Relaxed point defects in MgCd4O5 (R-3m)

Each is one defect in a periodic cell, named by the atoms that it adds and removes. Nearby atoms may have rearranged, and its site needn't be the most stable one. Unless it was free, the lattice is the bulk crystal's, which may come from another functional.

One O vacancy (Cd128Mg32O159, charge +2), relaxed in r2SCAN+rVV10:
319
Lattice="-12.9362 0 0 -6.4681 -11.2031 0 -6.4681 3.7344 26.8817" pbc="T T T"
O -17.789 -8.404 0.013
O -14.554 -8.403 0.006
O -11.318 -8.403 0.006
O -8.083 -8.405 0.013
O -12.936 -5.6 0.006
O -9.701 -5.601 0.008
O -6.468 -5.605 0.017
O -3.236 -5.601 0.008
O -14.552 -2.799 0.013
O -11.32 -2.799 0.013
O -8.087 -2.799 0.017
O -4.849 -2.8 0.017
O -12.936 0 0.016
O -9.705 -0.001 0.013
O -6.468 -0.002 0.008
O -3.231 -0.001 0.013
Mg -16.165 -9.333 1.148
Mg -12.936 -9.336 1.146
Mg -9.707 -9.333 1.147
Mg -6.467 -9.335 1.146
Mg -14.553 -6.534 1.146
Mg -11.318 -6.534 1.147
Mg -8.089 -6.533 1.147
Mg -4.846 -6.533 1.149
Mg -12.935 -3.739 1.147
Mg -9.702 -3.738 1.148
Mg -3.232 -3.738 1.148
Mg -11.318 -0.934 1.144
Mg -8.081 -0.93 1.149
Mg -4.854 -0.93 1.147
Mg -1.617 -0.934 1.145
Mg -6.467 -3.734 1.153
O -17.785 -10.269 2.286
O -14.551 -10.269 2.271
O -11.319 -10.269 2.27
O -8.084 -10.268 2.286
O -16.168 -7.467 2.271
O -12.935 -7.467 2.264
O -9.7 -7.466 2.271
O -6.466 -7.476 2.288
O -14.552 -4.668 2.27
O -11.316 -4.667 2.271
O -8.084 -4.667 2.281
O -4.848 -4.667 2.282
O -12.934 -1.866 2.285
O -9.708 -1.861 2.287
O -6.466 -1.865 2.281
O -3.225 -1.861 2.287
Cd -17.781 -8.395 3.683
Cd -14.544 -8.397 3.684
Cd -11.325 -8.397 3.683
Cd -8.086 -8.394 3.683
Cd -16.165 -5.602 3.692
Cd -12.934 -5.609 3.683
Cd -9.701 -5.602 3.691
Cd -6.466 -5.598 3.694
Cd -14.555 -2.808 3.682
Cd -11.312 -2.807 3.682
Cd -8.08 -2.801 3.694
Cd -4.851 -2.801 3.694
Cd -12.934 0.001 3.676
Cd -9.692 0 3.683
Cd -6.465 0.003 3.692
Cd -3.241 0.001 3.682
O -19.402 -9.374 5.147
O -16.161 -9.332 5.083
O -12.934 -9.337 5.093
O -9.707 -9.331 5.083
O -17.785 -6.546 5.103
O -14.552 -6.534 5.093
O -11.315 -6.534 5.092
O -8.083 -6.546 5.103
O -16.158 -3.729 5.102
O -12.933 -3.742 5.082
O -9.709 -3.729 5.103
O -6.465 -3.734 5.105
O -14.518 -0.914 5.145
O -11.35 -0.914 5.148
O -8.092 -0.928 5.103
O -4.839 -0.927 5.103
Cd -17.742 -10.244 6.43
Cd -8.125 -10.245 6.429
Cd -12.934 -1.917 6.429
Cd -14.544 -10.268 6.477
Cd -11.323 -10.268 6.477
Cd -16.163 -7.463 6.477
Cd -12.934 -7.469 6.473
Cd -9.704 -7.463 6.477
Cd -6.465 -7.457 6.479
Cd -14.553 -4.673 6.477
Cd -11.315 -4.674 6.476
Cd -8.079 -4.666 6.482
Cd -4.85 -4.666 6.482
Cd -9.689 -1.872 6.479
Cd -6.465 -1.869 6.482
Cd -3.241 -1.873 6.479
O -17.831 -8.482 7.872
O -8.037 -8.481 7.873
O -14.563 -8.409 7.864
O -11.305 -8.408 7.863
O -16.168 -5.601 7.874
O -12.933 -5.588 7.864
O -9.699 -5.601 7.874
O -6.466 -5.614 7.886
O -8.093 -2.795 7.886
O -4.837 -2.794 7.885
O -14.504 -2.72 7.872
O -11.361 -2.722 7.873
O -9.792 0 7.873
O -6.466 0 7.874
O -3.139 0.001 7.873
Cd -19.401 -9.283 9.319
Cd -16.158 -9.329 9.27
Cd -12.934 -9.333 9.267
Cd -9.71 -9.329 9.27
Cd -17.782 -6.528 9.272
Cd -14.549 -6.536 9.267
Cd -11.319 -6.536 9.268
Cd -8.084 -6.528 9.274
Cd -16.172 -3.738 9.272
Cd -12.934 -3.744 9.269
Cd -9.695 -3.739 9.274
Cd -6.465 -3.733 9.279
Cd -14.595 -0.959 9.318
Cd -11.272 -0.958 9.319
Cd -8.075 -0.933 9.273
Cd -4.855 -0.934 9.273
O -16.179 -7.471 10.642
O -12.934 -7.468 10.64
O -9.689 -7.471 10.64
O -14.553 -4.655 10.641
O -11.315 -4.656 10.641
O -12.933 -1.829 10.593
O -14.517 0.915 10.592
O -11.349 0.916 10.594
O -8.092 0.928 10.641
O -4.84 0.928 10.64
O -19.402 -7.458 10.662
O -17.784 -4.667 10.655
O -8.084 -4.667 10.655
O -16.176 -1.871 10.661
O -9.691 -1.871 10.662
O -6.466 -1.865 10.654
Cd -14.55 -8.401 12.05
Cd -11.318 -8.401 12.049
Cd -12.934 -5.602 12.049
Cd -21.024 -8.395 12.061
Cd -17.782 -8.394 12.062
Cd -19.403 -5.593 12.065
Cd -16.171 -5.598 12.057
Cd -9.698 -5.599 12.056
Cd -17.792 -2.803 12.065
Cd -14.556 -2.805 12.061
Cd -11.313 -2.806 12.061
Cd -8.077 -2.803 12.067
Cd -16.176 0.002 12.06
Cd -12.935 0.002 12.064
Cd -9.693 0.001 12.062
Cd -6.466 -0.001 12.056
O -19.403 -9.334 13.418
O -16.176 -9.338 13.417
O -12.935 -9.335 13.424
O -17.785 -6.533 13.44
O -14.552 -6.534 13.424
O -11.318 -6.534 13.424
O -8.086 -6.534 13.439
O -19.403 -3.733 13.446
O -16.169 -3.734 13.439
O -12.935 -3.726 13.416
O -9.701 -3.734 13.44
O -14.552 -0.932 13.417
O -11.318 -0.933 13.419
O -8.083 -0.931 13.44
O -4.851 -0.931 13.439
O -3.226 1.865 13.416
Cd -19.404 -7.466 14.847
Cd -16.169 -7.466 14.844
Cd -12.936 -7.468 14.84
Cd -9.702 -7.467 14.844
Cd -14.554 -4.668 14.844
Cd -11.319 -4.668 14.844
Cd -16.171 -1.866 14.846
Cd -12.936 -1.865 14.843
Cd -9.701 -1.866 14.847
Cd -14.552 0.935 14.842
Cd -11.319 0.935 14.843
Cd -8.083 0.936 14.844
Cd -4.851 0.935 14.844
Cd -17.786 -4.667 14.854
Cd -8.085 -4.667 14.853
Cd -6.467 -1.865 14.853
O -21.022 -8.404 16.216
O -17.787 -8.403 16.216
O -14.555 -8.402 16.212
O -11.318 -8.402 16.212
O -19.404 -5.602 16.226
O -16.168 -5.602 16.224
O -12.936 -5.599 16.212
O -9.705 -5.602 16.224
O -17.786 -2.799 16.226
O -14.552 -2.799 16.216
O -11.322 -2.799 16.216
O -8.086 -2.799 16.226
O -16.168 0.003 16.216
O -12.937 0.001 16.214
O -9.704 0.003 16.216
O -6.468 0.004 16.224
Cd -21.022 -6.535 17.624
Cd -17.788 -6.535 17.624
Cd -14.553 -6.535 17.621
Cd -11.321 -6.535 17.62
Cd -19.405 -3.733 17.626
Cd -16.17 -3.734 17.624
Cd -12.937 -3.734 17.62
Cd -9.704 -3.734 17.623
Cd -17.787 -0.932 17.624
Cd -14.554 -0.933 17.621
Cd -11.32 -0.933 17.621
Cd -8.086 -0.932 17.623
Cd -16.171 1.868 17.621
Cd -12.937 1.868 17.621
Cd -9.703 1.868 17.621
Cd -6.469 1.869 17.621
O -22.64 -7.47 19.004
O -19.406 -7.47 19.005
O -16.171 -7.47 19.004
O -12.937 -7.468 18.999
O -21.023 -4.668 19.008
O -17.788 -4.668 19.008
O -14.553 -4.667 19.004
O -11.322 -4.667 19.004
O -19.405 -1.866 19.008
O -16.17 -1.866 19.005
O -12.937 -1.866 19.003
O -9.705 -1.866 19.005
O -17.787 0.935 19.004
O -14.554 0.934 19.003
O -11.321 0.934 19.003
O -8.088 0.936 19.004
Cd -22.641 -5.602 20.401
Cd -19.406 -5.602 20.401
Cd -16.171 -5.602 20.401
Cd -12.938 -5.602 20.4
Cd -21.023 -2.8 20.402
Cd -17.789 -2.8 20.401
Cd -14.554 -2.8 20.401
Cd -11.322 -2.8 20.401
Cd -19.406 0.001 20.401
Cd -16.172 0.001 20.4
Cd -12.938 0 20.401
Cd -9.704 0.001 20.401
Cd -17.789 2.801 20.4
Cd -14.555 2.8 20.401
Cd -11.321 2.8 20.401
Cd -8.087 2.801 20.4
O -21.024 -6.536 21.794
O -17.789 -6.536 21.794
O -14.555 -6.535 21.793
O -11.322 -6.535 21.793
O -19.407 -3.734 21.795
O -16.172 -3.734 21.794
O -12.938 -3.734 21.794
O -9.705 -3.734 21.794
O -17.789 -0.933 21.794
O -14.555 -0.933 21.794
O -11.322 -0.933 21.794
O -8.088 -0.933 21.794
O -16.172 1.867 21.794
O -12.939 1.866 21.795
O -9.705 1.867 21.795
O -6.47 1.868 21.793
Cd -22.641 -7.47 23.178
Cd -19.407 -7.47 23.178
Cd -16.172 -7.47 23.178
Cd -12.939 -7.469 23.178
Cd -21.024 -4.669 23.178
Cd -17.789 -4.669 23.177
Cd -14.555 -4.669 23.178
Cd -11.322 -4.669 23.178
Cd -19.406 -1.867 23.177
Cd -16.172 -1.867 23.178
Cd -12.939 -1.867 23.179
Cd -9.706 -1.867 23.178
Cd -17.789 0.934 23.178
Cd -14.555 0.933 23.179
Cd -11.322 0.933 23.179
Cd -8.088 0.934 23.178
O -22.642 -5.604 24.623
O -19.406 -5.604 24.622
O -16.171 -5.604 24.623
O -12.938 -5.604 24.625
O -21.024 -2.802 24.622
O -17.789 -2.802 24.621
O -14.554 -2.803 24.624
O -11.322 -2.803 24.625
O -19.406 0 24.622
O -16.172 0 24.624
O -12.939 -0.002 24.628
O -9.705 0 24.625
O -17.79 2.8 24.624
O -14.556 2.799 24.624
O -11.32 2.799 24.624
O -8.086 2.8 24.624
Mg -24.256 -6.535 25.71
Mg -21.022 -6.535 25.71
Mg -17.788 -6.535 25.709
Mg -14.555 -6.535 25.711
Mg -22.639 -3.735 25.709
Mg -19.405 -3.735 25.709
Mg -16.172 -3.735 25.709
Mg -12.937 -3.736 25.712
Mg -21.022 -0.934 25.709
Mg -17.789 -0.935 25.709
Mg -14.555 -0.935 25.712
Mg -11.319 -0.935 25.713
Mg -19.406 1.866 25.71
Mg -16.171 1.867 25.711
Mg -12.937 1.867 25.712
Mg -9.703 1.867 25.711

One Mg vacancy (Cd128Mg31O160, charge -2), relaxed in r2SCAN+rVV10:
319
Lattice="-12.9362 0 0 -6.4681 -11.2031 0 -6.4681 3.7344 26.8817" pbc="T T T"
O 0 0 0.002
Mg -16.174 -9.338 1.158
Mg -12.936 -9.344 1.156
Mg -9.696 -9.339 1.158
Mg -6.468 -9.341 1.166
Mg -14.561 -6.531 1.155
Mg -11.312 -6.53 1.155
Mg -8.062 -6.512 1.162
Mg -4.876 -6.514 1.162
Mg -12.935 -3.729 1.157
Mg -9.671 -3.721 1.164
Mg -3.264 -3.725 1.163
Mg -8.076 -0.966 1.162
Mg -4.856 -0.966 1.163
Mg -11.323 -0.93 1.164
Mg -1.61 -0.931 1.166
O -17.792 -10.273 2.278
O -8.077 -10.272 2.279
O -14.574 -10.239 2.252
O -11.295 -10.239 2.252
O -16.154 -7.502 2.252
O -12.934 -7.468 2.259
O -9.715 -7.501 2.251
O -6.467 -7.49 2.275
O -8.257 -4.766 2.348
O -4.676 -4.769 2.348
O -14.515 -4.663 2.251
O -11.355 -4.662 2.252
O -12.934 -1.859 2.279
O -9.721 -1.854 2.275
O -3.213 -1.855 2.275
O -6.466 -1.666 2.348
Cd -6.468 -5.534 3.576
Cd -8.027 -2.833 3.576
Cd -4.908 -2.833 3.575
Cd -17.786 -8.389 3.692
Cd -14.555 -8.404 3.684
Cd -11.314 -8.403 3.684
Cd -8.084 -8.389 3.692
Cd -16.126 -5.626 3.723
Cd -12.935 -5.597 3.684
Cd -9.744 -5.625 3.723
Cd -14.563 -2.807 3.692
Cd -11.306 -2.807 3.692
Cd -12.934 0 3.701
Cd -9.689 -0.006 3.692
Cd -6.466 0.05 3.723
Cd -3.244 -0.006 3.692
O -19.403 -9.341 5.099
O -16.169 -9.335 5.098
O -12.936 -9.322 5.103
O -9.702 -9.335 5.097
O -17.798 -6.543 5.099
O -14.54 -6.542 5.103
O -11.33 -6.542 5.103
O -8.074 -6.543 5.1
O -16.168 -3.72 5.099
O -12.935 -3.735 5.097
O -9.703 -3.72 5.101
O -6.467 -3.734 5.07
O -14.547 -0.931 5.099
O -11.322 -0.931 5.1
O -8.097 -0.939 5.1
O -4.837 -0.939 5.101
Cd -8.079 -4.665 6.441
Cd -4.856 -4.664 6.441
Cd -6.467 -1.874 6.442
Cd -17.787 -10.27 6.473
Cd -14.558 -10.276 6.475
Cd -11.313 -10.276 6.475
Cd -8.083 -10.27 6.473
Cd -16.178 -7.469 6.475
Cd -12.936 -7.469 6.484
Cd -9.693 -7.47 6.475
Cd -6.467 -7.461 6.461
Cd -14.557 -4.66 6.475
Cd -11.315 -4.66 6.475
Cd -12.936 -1.866 6.474
Cd -9.694 -1.871 6.461
Cd -3.24 -1.871 6.461
O -17.789 -8.405 7.885
O -14.556 -8.404 7.879
O -11.316 -8.404 7.879
O -8.083 -8.405 7.885
O -16.171 -5.601 7.876
O -12.936 -5.598 7.879
O -9.701 -5.601 7.877
O -6.468 -5.595 7.875
O -14.552 -2.798 7.885
O -11.32 -2.798 7.885
O -8.079 -2.804 7.875
O -4.856 -2.804 7.875
O -12.936 0 7.885
O -9.705 0 7.885
O -6.468 -0.001 7.876
O -3.23 0 7.885
Cd -17.79 -6.531 9.25
Cd -8.082 -6.531 9.25
Cd -16.175 -3.734 9.25
Cd -9.698 -3.733 9.25
Cd -6.468 -3.734 9.248
Cd -8.083 -0.938 9.25
Cd -4.852 -0.938 9.249
Cd -19.404 -9.335 9.258
Cd -16.172 -9.337 9.258
Cd -12.936 -9.338 9.255
Cd -9.7 -9.337 9.258
Cd -14.555 -6.534 9.254
Cd -11.317 -6.533 9.255
Cd -12.936 -3.733 9.258
Cd -14.553 -0.934 9.258
Cd -11.319 -0.934 9.258
O -19.404 -7.466 10.658
O -16.171 -7.468 10.657
O -12.936 -7.469 10.655
O -9.701 -7.468 10.657
O -17.787 -4.668 10.658
O -14.554 -4.668 10.657
O -11.318 -4.668 10.658
O -8.085 -4.668 10.658
O -16.172 -1.868 10.658
O -12.936 -1.867 10.663
O -9.7 -1.868 10.659
O -6.468 -1.867 10.658
O -14.552 0.933 10.663
O -11.319 0.933 10.663
O -8.085 0.932 10.658
O -4.851 0.932 10.657
Cd -21.02 -8.402 12.041
Cd -17.787 -8.401 12.041
Cd -14.553 -8.403 12.04
Cd -11.319 -8.403 12.039
Cd -19.404 -5.601 12.04
Cd -16.171 -5.601 12.04
Cd -12.936 -5.602 12.04
Cd -9.701 -5.601 12.04
Cd -17.788 -2.802 12.04
Cd -14.554 -2.801 12.04
Cd -11.318 -2.801 12.041
Cd -8.084 -2.801 12.04
Cd -16.171 -0.001 12.041
Cd -12.936 0 12.044
Cd -9.701 -0.001 12.041
Cd -6.468 -0.001 12.04
O -17.787 -6.536 13.442
O -14.553 -6.536 13.44
O -11.319 -6.536 13.441
O -8.085 -6.536 13.442
O -16.17 -3.735 13.442
O -12.936 -3.735 13.442
O -9.701 -3.735 13.442
O -6.468 -3.735 13.442
O -14.553 -0.935 13.443
O -11.318 -0.934 13.443
O -8.084 -0.934 13.442
O -4.85 -0.934 13.442
O -12.935 1.867 13.443
O -9.701 1.867 13.442
O -6.467 1.867 13.441
O -3.234 1.867 13.442
Cd -19.403 -7.47 14.837
Cd -16.17 -7.47 14.837
Cd -12.936 -7.469 14.836
Cd -9.701 -7.47 14.837
Cd -17.786 -4.669 14.836
Cd -14.552 -4.669 14.837
Cd -11.319 -4.669 14.837
Cd -8.084 -4.669 14.837
Cd -16.169 -1.868 14.837
Cd -12.935 -1.868 14.837
Cd -9.702 -1.868 14.837
Cd -6.467 -1.868 14.837
Cd -14.552 0.933 14.838
Cd -11.318 0.933 14.837
Cd -8.084 0.933 14.837
Cd -4.85 0.933 14.837
O -21.02 -8.404 16.225
O -17.787 -8.404 16.225
O -14.552 -8.403 16.225
O -11.318 -8.403 16.224
O -19.404 -5.604 16.223
O -16.169 -5.602 16.224
O -12.936 -5.602 16.225
O -9.701 -5.602 16.224
O -17.785 -2.801 16.223
O -14.552 -2.801 16.225
O -11.319 -2.801 16.225
O -8.085 -2.801 16.223
O -16.169 -0.001 16.225
O -12.935 -0.001 16.226
O -9.702 -0.001 16.225
O -6.467 -0.001 16.224
Cd -21.02 -6.537 17.622
Cd -17.788 -6.538 17.622
Cd -14.553 -6.536 17.621
Cd -11.318 -6.536 17.621
Cd -19.404 -3.735 17.618
Cd -16.169 -3.734 17.622
Cd -12.936 -3.733 17.623
Cd -9.702 -3.734 17.622
Cd -17.785 -0.934 17.622
Cd -14.551 -0.934 17.624
Cd -11.32 -0.934 17.624
Cd -8.086 -0.934 17.622
Cd -16.168 1.865 17.624
Cd -12.935 1.865 17.624
Cd -9.703 1.865 17.623
Cd -6.467 1.866 17.621
O -22.637 -7.47 19.002
O -19.404 -7.474 19.004
O -16.172 -7.47 19.002
O -12.936 -7.47 19.002
O -21.02 -4.668 18.997
O -17.789 -4.668 18.998
O -14.553 -4.667 19.002
O -11.319 -4.667 19.002
O -19.404 -1.869 18.998
O -16.166 -1.866 19.004
O -12.936 -1.867 19.007
O -9.706 -1.866 19.004
O -17.786 0.932 19.002
O -14.551 0.932 19.007
O -11.32 0.932 19.007
O -8.086 0.932 19.002
Cd -22.637 -5.602 20.404
Cd -19.405 -5.602 20.406
Cd -16.173 -5.602 20.404
Cd -12.937 -5.6 20.404
Cd -21.022 -2.802 20.406
Cd -17.788 -2.801 20.406
Cd -14.552 -2.795 20.417
Cd -11.321 -2.795 20.416
Cd -19.404 -0.003 20.404
Cd -16.164 -0.003 20.416
Cd -12.937 -0.001 20.421
Cd -9.709 -0.003 20.416
Cd -17.785 2.798 20.404
Cd -14.549 2.795 20.416
Cd -11.325 2.796 20.416
Cd -8.088 2.799 20.404
O -21.019 -6.534 21.778
O -17.792 -6.534 21.778
O -14.554 -6.536 21.781
O -11.321 -6.536 21.781
O -19.406 -3.735 21.783
O -16.175 -3.734 21.778
O -12.937 -3.733 21.782
O -9.7 -3.733 21.778
O -17.788 -0.938 21.778
O -14.544 -0.929 21.805
O -11.33 -0.929 21.805
O -8.086 -0.938 21.778
O -16.169 1.865 21.782
O -12.937 1.854 21.805
O -9.705 1.866 21.782
O -6.469 1.867 21.782
Cd -22.641 -7.469 23.183
Cd -19.406 -7.481 23.207
Cd -16.172 -7.469 23.184
Cd -12.938 -7.47 23.187
Cd -21.023 -4.67 23.188
Cd -17.789 -4.67 23.188
Cd -14.556 -4.672 23.182
Cd -11.32 -4.671 23.182
Cd -19.405 -1.868 23.188
Cd -16.162 -1.864 23.208
Cd -12.937 -1.865 23.234
Cd -9.713 -1.863 23.207
Cd -17.79 0.932 23.183
Cd -14.552 0.931 23.233
Cd -11.323 0.93 23.233
Cd -8.085 0.933 23.182
O -22.638 -5.602 24.599
O -19.406 -5.599 24.604
O -16.174 -5.603 24.6
O -12.938 -5.615 24.608
O -21.019 -2.805 24.604
O -17.792 -2.805 24.605
O -14.567 -2.831 24.588
O -11.307 -2.83 24.588
O -19.405 -0.004 24.599
O -16.201 0 24.589
O -9.673 0.001 24.588
O -17.799 2.804 24.607
O -14.572 2.825 24.588
O -11.307 2.822 24.59
O -8.077 2.805 24.608
O -12.938 -0.001 24.684
Mg -24.252 -6.534 25.731
Mg -21.025 -6.545 25.725
Mg -17.785 -6.545 25.725
Mg -14.558 -6.534 25.733
Mg -12.937 -3.764 25.725
Mg -22.65 -3.732 25.725
Mg -19.405 -3.735 25.723
Mg -16.161 -3.733 25.725
Mg -21.028 -0.927 25.724
Mg -17.781 -0.928 25.726
Mg -19.404 1.861 25.732
Mg -16.195 1.882 25.726
Mg -9.677 1.88 25.726
Mg -14.475 -0.887 25.871
Mg -11.4 -0.887 25.872
Mg -12.935 1.778 25.868
O -12.938 -2.056 26.825
O -14.717 1.028 26.826
O -11.155 1.027 26.826
O -19.404 -7.469 26.866
O -22.665 -7.442 26.874
O -16.145 -7.445 26.875
O -24.246 -4.702 26.875
O -21.015 -4.664 26.861
O -17.795 -4.665 26.862
O -14.563 -4.704 26.875
O -19.404 -1.876 26.861
O -16.17 -1.867 26.867
O -9.701 -1.867 26.865
O -20.986 0.942 26.875
O -17.822 0.942 26.874
